Relaxed structures from a DFT study of the aqueous cleavage of the Si-N bond of SiF3-N(SiH3)2 (a cluster model of silicon nitride) by water (helped by H3PO4); 3 further explicit waters

They can include metastable forms and fragments. Learned potentials proposed many of the starting structures.

The reactants' complex (3 F, 17 H, 1 N, 8 O, 1 P and 3 Si atoms, singlet), relaxed in B3LYP-D4 in a continuum of water:
33
pbc="F F F"
F -0.33 -1.026 2.039
Si -1.661 -0.98 1.167
F -2.448 0.364 1.479
F -2.541 -2.105 1.911
N -1.561 -1.408 -0.457
Si -1.208 -3.078 -0.915
Si -1.816 -0.299 -1.81
O 0.048 3.707 -2.104
O 1.791 -0.446 -0.616
P 1.329 0.994 -0.183
O 2.315 1.501 0.932
O -0.105 1.061 0.228
O 1.673 1.851 -1.437
O 2.22 -2.246 1.269
O 2.589 -0.076 2.966
O -1.588 3.315 0.01
H -2.451 -3.832 -1.201
H -0.365 -3.042 -2.132
H -0.48 -3.718 0.206
H -0.553 0.099 -2.462
H -2.596 0.874 -1.375
H -2.604 -1.074 -2.804
H 1.02 2.607 -1.695
H 1.461 -2.827 1.439
H -2.477 3.043 -0.263
H -0.623 3.693 -1.369
H 1.865 -0.011 3.608
H 2.965 -2.84 1.081
H 1.922 -1.131 0.107
H 2.388 0.92 1.768
H 2.456 -0.938 2.51
H -1.1 2.467 0.166
H 0.466 4.581 -2.062

The products' complex (3 F, 17 H, 1 N, 8 O, 1 P and 3 Si atoms, singlet), relaxed in B3LYP-D4 in a continuum of water:
33
pbc="F F F"
F -4.513 0.635 1.793
Si -3.051 0.133 1.436
F -3.199 -0.869 0.21
F -2.57 -0.752 2.663
N 0.136 -1.718 0.505
Si 1.096 -1.3 1.899
Si -0.764 -3.191 0.272
O -2.475 3.443 -0.738
O 2.18 2.325 -1.049
P 0.688 1.858 -1.093
O -0.073 3.123 -1.582
O 0.213 1.312 0.218
O 0.536 0.813 -2.263
O 3.849 0.376 -0.864
O -2.121 1.376 1.13
O 1.908 -1.374 -1.733
H 1.373 -2.576 2.605
H 2.381 -0.676 1.502
H 0.39 -0.383 2.827
H 0.164 -4.334 0.45
H -1.307 -3.187 -1.107
H -1.885 -3.363 1.231
H 1.035 -0.053 -2.131
H -0.225 -0.892 0.019
H 1.389 -1.717 -0.966
H -1.034 3.258 -1.245
H -2.544 2.806 0.004
H 2.873 1.575 -0.944
H 4.048 0.18 0.066
H 3.274 -0.368 -1.163
H -1.155 1.326 0.756
H 1.987 -2.103 -2.367
H -2.606 4.319 -0.339

An intermediate (3 F, 17 H, 1 N, 8 O, 1 P and 3 Si atoms, singlet), relaxed in B3LYP-D4 in a continuum of water:
33
pbc="F F F"
F 1.682 0.451 -2.184
Si 2.156 0.728 -0.581
F 3.353 1.709 -1.107
F 2.488 1.175 1.017
N 2.458 -0.95 -0.27
Si 2.863 -1.457 1.358
Si 2.414 -2.093 -1.592
O -1.508 -1.384 -1.08
O -3.026 0.562 1.706
P -1.533 0.269 2.082
O -1.101 -1.059 1.399
O -1.533 -0.048 3.627
O -0.627 1.43 1.836
O -3.437 2.177 -0.321
O 0.601 1.468 -0.351
O -1.42 1.224 -1.9
H 4.167 -0.917 1.816
H 1.819 -1.101 2.345
H 2.976 -2.937 1.344
H 1.044 -2.293 -2.134
H 2.875 -3.404 -1.077
H 3.308 -1.705 -2.709
H -0.76 -1.863 -1.473
H -1.491 -0.49 -1.501
H -3.185 1.196 0.936
H -1.264 -1.172 0.379
H -2.059 -0.82 3.905
H -4.333 2.088 -0.686
H -2.183 1.65 -1.437
H -3.353 3.114 -0.074
H 0.158 1.499 0.587
H -0.14 1.392 -1.051
H -1.409 1.563 -2.808

An intermediate (3 F, 17 H, 1 N, 8 O, 1 P and 3 Si atoms, singlet), relaxed in B3LYP-D4 in a continuum of water:
33
pbc="F F F"
F 0.833 0.856 -2.027
Si 1.677 0.964 -0.51
F 2.797 1.895 -1.256
F 2.516 1.133 0.959
N 1.896 -0.791 -0.498
Si 2.592 -1.532 0.947
Si 2.2 -1.571 -2.053
O -0.815 -1.649 -0.228
O -2.928 1.32 1.722
P -1.876 0.452 2.489
O -1.76 -0.948 1.984
O -2.392 0.393 3.975
O -0.523 1.229 2.542
O -2.243 1.947 -0.691
O 0.361 1.709 0.199
O -1.667 -0.23 -2.195
H 4.025 -1.216 1.144
H 1.806 -1.169 2.146
H 2.473 -3.001 0.764
H 0.941 -1.949 -2.734
H 2.974 -2.807 -1.78
H 3.005 -0.706 -2.945
H 0.142 -1.355 -0.265
H -1.276 -1.155 -0.994
H -2.701 1.569 0.759
H -1.214 -1.336 0.685
H -2.519 1.25 4.419
H -2.663 2.713 -1.111
H -2.286 1.204 -1.337
H -0.464 1.847 -0.317
H -0.106 1.442 1.627
H -0.786 0.137 -2.422
H -2.018 -0.644 -2.999

An intermediate (3 F, 17 H, 1 N, 8 O, 1 P and 3 Si atoms, singlet), relaxed in B3LYP-D4 in a continuum of water:
33
pbc="F F F"
F -3.537 -1.9 0.666
Si -2.013 -1.655 0.044
F -2.145 -2.973 -0.901
F -1.317 -1.875 1.505
N -0.223 -1.405 -0.71
Si 0.841 -2.875 -0.645
Si -0.231 -0.648 -2.367
O 2.464 3.227 -1.158
O 0.934 0.594 0.896
P 0.277 1.894 1.234
O -0.126 2.021 2.74
O -1.015 2.13 0.351
O 1.145 3.168 1.026
O 3.176 0.658 -0.714
O -1.439 0.004 3.686
O -2.341 -0.103 -0.449
H 0.602 -3.636 -1.888
H 2.234 -2.387 -0.585
H 0.496 -3.667 0.548
H -1.389 -1.178 -3.108
H -0.259 0.815 -2.216
H 1.032 -1.072 -3.015
H 1.646 3.229 0.126
H 3.122 -0.028 -1.395
H -3.265 0.182 -0.348
H 1.888 3.316 -1.934
H -1.419 -0.708 3.021
H 2.387 0.524 -0.139
H 0.222 -0.688 -0.084
H -0.657 1.234 3.115
H -2.38 0.208 3.808
H -1.493 1.309 0.06
H 2.782 2.285 -1.168

An intermediate (3 F, 17 H, 1 N, 8 O, 1 P and 3 Si atoms, singlet), relaxed in B3LYP-D4 in a continuum of water:
33
pbc="F F F"
F -2.087 0.438 0.215
Si -0.765 0.088 1.2
F -1.038 1.413 2.177
F -1.68 -0.924 2.18
N -0.392 -1.48 0.042
Si 1.298 -2.139 0.098
Si -1.66 -2.773 0.114
O -1.941 1.682 -2.17
O 1.698 1.597 -1.759
P 1.013 2.152 -0.447
O 2.003 2.867 0.399
O 0.366 0.921 0.199
O -0.132 3.146 -0.886
O -0.005 -0.228 -2.652
O 0.695 -0.406 2.244
O 2.513 1.325 2.573
H 1.423 -2.989 -1.11
H 2.285 -1.052 0.045
H 1.428 -2.982 1.301
H -3.002 -2.175 0.043
H -1.445 -3.566 1.338
H -1.428 -3.628 -1.075
H -0.854 2.715 -1.434
H -0.443 -1.076 -0.915
H 1.443 0.302 2.408
H 2.369 1.838 3.384
H -2.256 1.225 -1.363
H 1.154 0.876 -2.203
H 0.081 -0.686 -3.502
H -0.785 0.367 -2.734
H 0.481 -0.838 3.088
H 2.389 1.966 1.824
H -2.727 2.027 -2.621

An intermediate (3 F, 17 H, 1 N, 8 O, 1 P and 3 Si atoms, singlet), relaxed in B3LYP-D4 in a continuum of water:
33
pbc="F F F"
F -1.146 -0.264 1.835
Si -1.481 0.92 0.636
F -1.759 2.195 -0.479
F -2.324 1.758 1.757
N -2.208 -0.251 -0.409
Si -2.876 0.264 -1.946
Si -2.265 -1.931 0.089
O 1.054 -0.047 3.444
O 1.037 1.559 -1.758
P 1.168 2.066 -0.286
O 2.541 2.018 0.282
O 0.186 1.239 0.597
O 0.675 3.564 -0.345
O 1.173 -1.016 -2.102
O 2.97 -0.075 1.747
O 2.372 -2.012 0.198
H -1.848 0.817 -2.859
H -3.452 -0.935 -2.602
H -3.971 1.251 -1.79
H -3.077 -2.142 1.311
H -0.914 -2.506 0.296
H -2.907 -2.697 -1.008
H -0.267 3.646 -0.594
H 0.291 -1.394 -2.254
H 3.137 -2.533 -0.091
H 1.074 -0.79 4.066
H 2.765 -0.862 1.111
H 1.692 -1.257 -2.887
H 1.1 0.558 -1.904
H 2.856 0.772 1.196
H 2.223 -0.072 2.456
H 1.948 -1.683 -0.629
H 0.232 -0.162 2.92

An intermediate (3 F, 17 H, 1 N, 8 O, 1 P and 3 Si atoms, singlet), relaxed in B3LYP-D4 in a continuum of water:
33
pbc="F F F"
F -1.605 -1.952 1.353
Si -1.115 -1.031 0.109
F -2.186 -0.225 -0.813
F -1.197 -2.336 -0.933
N -1.159 0.502 1.315
Si -0.243 0.276 2.866
Si -2.821 1.19 1.58
O 0.528 -4.324 -1.76
O 2.909 -0.22 -0.47
P 1.791 -1.068 -0.951
O 2.169 -2.575 -0.843
O 1.347 -0.838 -2.431
O 0.508 -0.792 -0.071
O 0.151 1.391 -2.788
O 2.504 2.109 0.838
O 0.102 2.46 -0.288
H 0.891 -0.634 2.639
H 0.211 1.616 3.289
H -1.201 -0.285 3.841
H -3.775 0.068 1.647
H -3.11 2.12 0.474
H -2.777 1.911 2.872
H 0.581 -4.438 -2.723
H 1.539 -3.273 -1.246
H 2.712 1.258 0.376
H -0.295 -3.823 -1.604
H -0.77 1.248 -3.056
H 0.103 1.824 -1.895
H 0.864 0.058 -2.609
H -0.659 1.248 0.767
H 3.216 2.716 0.59
H -0.228 3.366 -0.188
H 1.016 2.453 0.111
